Relaxed surfaces of Mg2PI (P-3m1)

Miller indices refer to the conventional cell with roughly a = 4.1 Å, c = 14.2 Å. A slab's termination, or an adsorbate's site, needn't be the most stable one. Unless it was free, the lattice is the bulk crystal's, which may come from another functional.

A (0001) slab (2 I, 4 Mg and 2 P atoms), relaxed in r2SCAN:
8
Lattice="4.1487 0 0 -2.0744 3.5929 0 0 0 24.2386" pbc="T T F"
I 2.074 1.198 7.16
Mg 0 0 8.846
P 0 2.395 10.388
Mg 2.074 1.198 11.179
Mg 0 2.395 13.059
P 2.074 1.198 13.851
Mg 0 0 15.392
I 0 2.395 17.079
